Relaxed structures: amorphous La45Al39Hf16 oxide

A learned potential made each cell by melting and quenching, and DFT then relaxed it at 0 K.

A cell of the glass, with its volume free (Al15Hf6La17O60), relaxed in r2SCAN+rVV10:
98
Lattice="11.0385 0 0 0 11.0385 0 0 0 11.0385" pbc="T T T"
La 3.392 7.892 0.054
Al 8.822 5.601 0.255
O 8.95 3.862 0.571
La 10.887 8.802 0.77
Hf 6.117 9.945 0.84
O 1.996 9.754 0.911
O 6.28 4.144 1.034
La 4.96 2.006 1.124
Al 10.303 2.771 1.125
O 3.315 4.035 1.138
O 1.46 7.066 1.097
O 7.367 1.673 1.157
O 8.052 9.02 1.35
O 2.44 1.312 1.546
O 5.121 8.404 1.541
O 0.597 3.714 1.722
Al 7.775 3.304 1.878
O 9.179 6.093 1.879
Al 1.801 10.875 2.248
O 0.017 10.726 2.427
O 9.439 2.322 2.621
Hf 2.296 3.036 2.624
O 6.024 10.947 2.554
La 0.435 5.939 2.763
La 8.542 0.154 2.87
La 4.784 5.331 2.938
Hf 8.267 7.594 2.873
O 10.247 8.101 3.051
O 4.343 2.79 3.293
O 7.376 3.737 3.54
O 6.759 6.404 3.478
O 2.363 4.829 3.691
O 2.58 10.385 3.744
La 4.833 9.395 4.097
O 3.864 7.256 4.162
O 7.684 9.124 4.204
O 1.523 2.464 4.382
La 0.488 9.441 4.529
Al 7.412 5.122 4.701
O 8.752 6.555 4.918
O 8.012 1.105 5.073
La 5.833 2.176 5.108
La 10.066 2.556 5.131
O 0.035 4.819 5.095
O 5.649 4.764 5.233
O 1.163 7.135 5.203
Al 1.71 4.087 5.315
O 10.841 0.396 5.513
Al 2.865 6.776 5.477
O 4.75 0.111 5.666
Hf 7.944 8.288 6.021
O 8.198 4.266 6.122
O 2.977 5.13 6.13
La 2.369 0.9 6.213
Hf 10.534 6.47 6.21
O 10.006 8.464 6.166
O 5.949 8.251 6.455
Al 4.613 4.678 6.638
O 1.244 3.066 6.721
O 1.679 9.651 6.668
Al 8.077 0.726 6.79
O 4.4 2.995 6.996
O 3.441 7.531 7.049
O 8.045 10.009 7.172
O 6.675 1.327 7.614
O 8.226 6.833 7.555
O 9.379 1.514 7.697
Al 8.371 5.038 7.69
Al 5.106 7.304 7.717
Al 2.062 8.365 7.776
La 10.581 10.313 7.779
O 10.217 5.132 7.888
O 5.401 5.578 7.929
O 0.678 7.232 7.947
La 5.505 10.376 8.018
O 1.107 0.812 8.333
O 3.806 0.763 8.358
Al 4.258 2.42 8.646
La 0.343 2.923 8.756
O 7.737 4.227 9.086
Al 0.092 6.094 9.162
O 5.448 8.196 9.18
O 2.393 9.046 9.329
O 2.853 2.914 9.647
La 8.009 8.282 9.625
La 7.934 1.792 9.782
O 5.523 2.847 9.813
O 9.989 9.432 9.803
O 1.261 5.027 9.859
Hf 6.009 4.871 10.124
O 7.094 10.477 10.068
La 2.353 0.294 10.199
O 4.118 5.626 10.315
O 9.917 6.579 10.309
Al 2.785 4.463 10.546
O 10.422 1.813 10.712
O 7.28 6.305 10.777
O 4.59 10.925 11.034

A cell of the glass, with its volume free (Al15Hf6La17O60), relaxed in r2SCAN+rVV10:
98
Lattice="11.2232 0 0 0 11.2232 0 0 0 11.2232" pbc="T T T"
La 9.872 5.157 0.01
La 5.119 0.535 0.386
Al 2.07 10.215 0.518
O 10.388 7.373 0.73
La 8.669 9.385 0.664
Hf 10.421 1.22 0.769
O 8.144 1.991 0.998
O 7.309 7.665 1.016
O 1.483 8.583 1.003
O 0.655 11.217 1.195
O 5.349 2.836 1.298
Al 1.168 3.933 1.548
O 10.879 3.038 1.619
Hf 7.125 3.819 1.562
La 4.008 5.162 1.58
O 4.129 7.58 1.698
O 3.081 11.071 1.929
O 8.77 5.033 2.062
O 0.697 5.467 2.343
O 9.331 0.186 2.372
O 2.559 3.305 2.361
O 6.107 5.246 2.444
Hf 0.336 7.514 2.393
O 6.235 0.348 2.626
Al 7.846 1.186 2.737
O 10.668 9.245 3.128
La 4.137 1.767 3.17
La 7.561 6.876 3.162
O 7.743 2.898 3.366
Al 3.706 7.744 3.406
La 1.362 10.594 3.468
O 7.899 9.225 3.551
O 1.992 8.334 3.699
La 10.218 4.352 3.802
O 3.641 6.041 3.827
O 10.141 6.777 3.842
Al 9.318 10.265 3.838
O 5.126 8.532 4.224
Hf 6.209 10.247 4.418
O 8.008 0.417 4.489
O 5.251 3.241 4.51
O 10.607 2.026 4.697
Al 6.925 3.592 4.817
O 4.715 0.263 5.049
O 2.196 1.133 5.127
O 7.122 5.319 5.254
O 10.176 10.506 5.426
La 3.666 4.602 5.501
O 1.384 3.718 5.623
Al 0.825 2.074 5.696
La 10.798 7.822 5.814
Hf 9.192 1.185 5.948
O 8.039 2.861 6.017
Al 3.631 0.974 6.244
O 10.345 5.151 6.162
O 6.697 9.744 6.277
O 1.547 6.291 6.577
La 6.145 7.509 6.711
Al 0.688 4.816 6.791
O 8.675 7.42 6.856
O 4.155 2.484 6.958
O 4.273 6.259 7.012
O 11.166 1.687 7.236
La 8.39 4.939 7.368
O 3.05 0.069 7.58
Al 2.791 6.798 7.708
O 8.651 0.666 7.838
O 2.281 8.404 8.029
O 10.79 8.583 8.105
O 0.981 4.036 8.371
Al 9.219 7.764 8.508
La 6.853 10.413 8.535
Al 4.772 2.664 8.596
O 5.009 8.94 8.596
Al 11.069 2.736 8.711
O 6.211 3.746 8.656
O 6.972 6.425 8.741
Hf 3.215 9.882 8.844
La 10.663 10.824 8.761
O 9.502 3.483 8.898
O 5.622 1.205 9.293
O 2.479 6.1 9.282
O 9.94 6.37 9.288
O 8.57 9.08 9.423
O 3.519 3.262 9.639
Al 2.235 4.394 9.654
La 7.879 2.133 9.791
Al 6.304 5.142 9.753
O 1.366 10.061 9.979
La 0.816 7.657 10.051
O 0.002 1.802 10.157
O 9.34 0.14 10.644
O 7.564 4.383 10.84
O 5.067 5.726 10.791
O 3.689 10.038 10.842
O 6.595 10.225 10.991
O 1.323 4.562 11.142
La 5.365 8.032 11.059

A cell of the glass, with its volume free (Al15Hf6La17O60), relaxed in r2SCAN+rVV10:
98
Lattice="11.0711 0 0 0 11.0711 0 0 0 11.0711" pbc="T T T"
O 4.365 3.505 0.327
O 1.516 4.978 0.255
O 8.895 9.366 0.412
O 0.947 2.033 0.629
La 2.857 6.834 0.563
O 5.925 10.714 0.564
O 8.626 1.325 0.711
O 9.701 3.885 0.744
Al 7.731 8.047 0.763
O 8.506 6.489 0.889
O 0.224 7.728 0.926
O 6.997 4.006 0.95
O 3.701 8.972 1.284
Hf 10.321 2.051 1.545
Al 5.408 4.237 1.584
O 3.427 1.041 1.791
O 4.759 5.856 1.778
Al 5.281 9.574 1.768
La 1.829 10.273 1.935
La 2.451 3.291 2.016
O 6.402 8.166 1.981
Hf 8.489 4.839 2.085
La 6.931 1.192 2.356
O 10.741 0.292 2.604
Al 10.831 7.583 2.616
Al 5.729 6.804 2.933
O 0.03 3.239 3.092
O 5.294 3.362 3.122
O 10.194 5.935 3.056
O 9.442 8.524 3.1
O 5.429 10.506 3.241
O 8.222 3.227 3.358
O 1.982 5.219 3.367
O 7.041 5.683 3.385
O 1.121 8.315 3.414
Al 9.696 10.204 3.521
O 8.292 0.136 3.711
Al 0.328 4.869 3.783
O 2.105 10.889 4.088
O 2.618 2.64 4.289
La 4.137 0.886 4.395
O 4.863 7.163 4.411
Hf 6.719 3.82 4.681
La 0.556 1.48 4.754
La 8.774 7.165 5.185
O 7.202 8.782 5.204
O 10.335 10.181 5.176
O 6.477 1.855 5.278
La 3.086 4.631 5.433
O 0.167 5.062 5.533
La 1.453 9.188 5.578
O 7.939 4.952 5.887
Hf 5.406 8.399 5.859
La 8.026 0.066 6.034
O 3.876 9.693 6.029
O 5.225 3.976 6.158
O 10.063 1.536 6.471
O 1.549 0.564 6.629
O 10.813 7.576 6.595
Al 0.641 6.104 6.927
O 2.359 6.501 6.915
O 4.22 1.152 6.987
O 1.868 3.251 6.994
La 9.579 3.762 7.136
O 6.107 10.082 7.425
Al 2.601 1.752 7.547
O 4.957 7.291 7.49
O 8.409 7.803 7.486
Al 4.422 10.531 7.505
O 7.705 2.285 7.622
Hf 5.761 2.523 7.567
Al 10.01 8.625 7.908
Hf 10.99 0.586 8.01
O 0.651 9.604 7.977
O 9.317 10.375 8.154
O 0.201 5.201 8.341
Al 3.414 6.878 8.304
La 6.999 6.426 8.676
O 3.699 2.812 8.855
O 3.489 10.251 8.945
O 1.704 1.16 9.016
O 6.048 4.067 8.952
O 10.287 2.244 9.055
O 8.693 4.886 9.128
Al 1.877 9.505 9.255
O 5.985 1.283 9.362
O 2.45 7.847 9.422
O 3.862 5.698 9.544
O 10.215 7.98 9.531
La 1.252 3.381 9.573
Al 4.493 4.106 9.731
La 7.303 10.259 9.658
La 7.994 2.865 10.064
O 6.834 8.078 10.289
La 10.403 5.87 10.487
La 4.047 0.905 10.616
O 0.881 9.982 10.666
Al 10.522 8.964 10.94

A cell of the glass, with its volume free (Al15Hf6La17O60), relaxed in r2SCAN+rVV10:
98
Lattice="11.1847 0 0 0 11.1847 0 0 0 11.1847" pbc="T T T"
O 1.691 3.715 0.047
O 3.975 2.417 0.26
Al 8.723 7.056 0.277
O 5.49 8.274 0.503
Al 5.615 6.502 0.561
O 7.315 6.141 0.68
O 9.832 5.791 0.76
La 0.612 7.324 0.92
O 1.932 9.404 1.105
O 5.698 0.256 1.268
O 0.006 0.188 1.547
O 8.377 1.225 1.489
O 9.221 8.237 1.471
Hf 8.203 4.513 1.624
La 7.86 10.111 1.631
O 6.525 3.579 1.909
O 4.715 5.893 1.93
La 3.09 3.969 2.097
La 4.313 9.638 2.143
O 1.295 5.507 2.25
O 9.947 3.698 2.359
Hf 0.974 10.238 2.763
La 5.949 1.794 3.02
O 2.757 0.021 3.054
Al 0.167 4.452 3.125
O 8 5.703 3.308
O 0.291 8.4 3.315
La 9.969 1.574 3.365
O 3.626 7.957 3.513
O 6.368 10.222 3.517
O 1.119 2.981 3.608
Al 4.534 6.481 3.567
O 9.242 10.299 3.789
O 3.885 2.491 4.003
La 9.264 7.559 4.012
O 3.437 5.28 4.237
O 7.735 1.273 4.288
O 10.834 5.633 4.338
O 0.546 0.254 4.467
Hf 2.337 1.332 4.596
La 1.736 6.971 4.729
Al 7.676 10.579 4.662
Al 7.18 5.321 4.801
O 5.771 6.464 4.884
O 6.622 3.7 5.064
O 7.923 8.98 5.572
O 9.499 2.804 5.687
O 3.335 0.005 5.891
La 4.149 3.995 6.042
O 8.239 6.036 5.994
O 1.38 9.008 6.048
Hf 7.656 2.186 6.164
La 10.507 10.049 6.163
O 7.693 0.114 6.362
O 2.345 2.408 6.405
O 4.007 8.197 6.445
La 10.499 4.83 6.507
Al 5.392 7.179 6.519
Al 2.961 9.602 6.56
O 1.493 5.818 6.733
O 10.303 7.524 6.811
Al 7.257 9.715 7.154
O 5.86 2.579 7.255
O 0.044 0.739 7.514
O 5.039 5.714 7.473
O 6.634 7.914 7.57
Al 1.302 2.031 7.72
Hf 8.57 7.161 7.737
La 4.407 0.868 7.975
O 8.833 9.469 7.989
O 5.815 10.336 7.953
O 8.414 2.225 8.184
O 0.057 3.217 8.154
Al 10.089 1.838 8.323
La 1.262 7.611 8.307
O 2.744 9.8 8.32
O 8.868 5.331 8.502
O 3.624 3.944 8.903
Al 4.114 5.62 9.013
La 6.842 3.997 9.136
O 2.217 1.679 9.177
O 3.248 7.066 9.356
La 4.735 8.891 9.435
Al 9.317 9.421 9.671
O 11.064 9.379 9.826
O 8.694 7.761 9.869
O 10.272 1.502 10.05
O 6.382 1.749 10.107
O 0.492 6.364 10.052
Al 2.875 3.012 10.188
O 5.366 5.629 10.238
O 4.117 11.051 10.256
La 10.787 4.287 10.392
O 8.369 10.597 10.542
La 1.22 11.046 10.561
Hf 8.34 1.466 10.732
O 8.438 3.545 10.903
Al 5.062 1.084 11.082

A cell of the glass, with its volume free (Al15Hf6La17O60), relaxed in r2SCAN+rVV10:
98
Lattice="11.1728 0 0 0 11.1728 0 0 0 11.1728" pbc="T T T"
O 10.124 0.381 0.072
Al 9.626 5.865 0.145
La 6.629 7.214 0.128
Al 9.886 9.717 0.206
O 9.251 7.58 0.412
O 0.444 9.495 0.509
La 6.997 3.15 0.654
Al 4.175 1.968 0.821
La 1.33 3.979 0.795
O 4.754 5.749 1.003
O 9.868 3.013 1.12
Al 4.215 10.163 1.223
O 5.034 0.521 1.33
O 2.51 1.762 1.321
O 5.505 9.002 1.413
Al 9.691 1.264 1.522
O 1.888 7.493 1.581
O 7.972 1.201 1.845
O 10.058 5.662 1.94
O 9.209 9.605 1.914
O 4.903 3.053 2.007
Al 4.418 4.669 2.379
Al 9.564 4.041 2.533
O 7.301 7.38 2.648
Hf 9.306 7.593 2.557
La 7.046 10.515 2.559
O 2.728 4.923 2.734
La 3.95 7.546 2.741
O 3.246 10.008 2.7
O 10.812 0.975 2.841
La 0.91 9.824 2.909
O 7.882 3.844 2.958
O 5.449 5.473 3.52
O 10.951 8.037 3.649
La 3.515 1.086 3.71
O 10.846 3.68 3.683
Al 0.462 1.988 4.112
La 0.974 5.923 4.125
Al 6.896 3.355 4.358
O 8.931 6.679 4.437
O 5.453 11.033 4.419
O 1.439 0.377 4.542
Hf 6.837 6.499 4.505
O 2.687 7.406 4.605
O 2.019 2.885 4.769
O 5.227 2.89 4.804
O 5.435 7.959 4.849
O 7.673 9.717 4.956
O 7.543 1.861 5.12
Al 5.937 9.546 5.294
O 7.34 4.683 5.438
O 10.651 1.816 5.573
La 9.407 11.152 5.757
Hf 3.565 3.704 5.878
Hf 5.848 1.105 6.103
O 3.817 1.433 6.131
La 9.628 3.832 6.073
O 2.242 5.316 6.071
Al 3.446 6.721 6.061
Al 9.382 7.158 6.084
O 4.75 5.459 6.192
O 10.609 5.958 6.459
O 7.684 7.088 6.732
O 9.918 8.698 6.755
O 5.594 10.211 6.887
La 1.478 1.398 7.049
O 7.679 0.586 7.425
O 3.286 7.703 7.448
O 10.946 11.048 7.644
O 0.032 3.362 7.731
La 6.512 5.202 7.733
O 3.147 3.415 7.822
O 5.676 2.3 7.898
O 8.226 3.447 7.954
La 7.659 9.335 8.024
Al 7.339 1.99 8.438
La 1.219 5.294 8.351
Hf 11.056 9.114 8.406
La 4.01 9.394 8.709
O 3.165 0.79 8.842
Al 4.102 2.275 8.834
O 1.647 9.662 9.12
O 0.535 7.408 9.41
O 6.299 8.675 9.52
O 9.527 9.425 9.63
La 9.97 2.86 9.724
O 5.532 5.603 9.665
O 7.725 1.892 10.099
O 0.986 2.54 10.221
O 3.658 7.529 10.343
O 10.806 4.986 10.403
O 2.518 5.051 10.38
O 4.63 2.631 10.47
Al 4.043 5.831 10.531
La 1.48 0.4 10.644
Hf 1.811 8.148 10.874
O 8.052 5.135 11.067
O 3.125 9.897 11.114
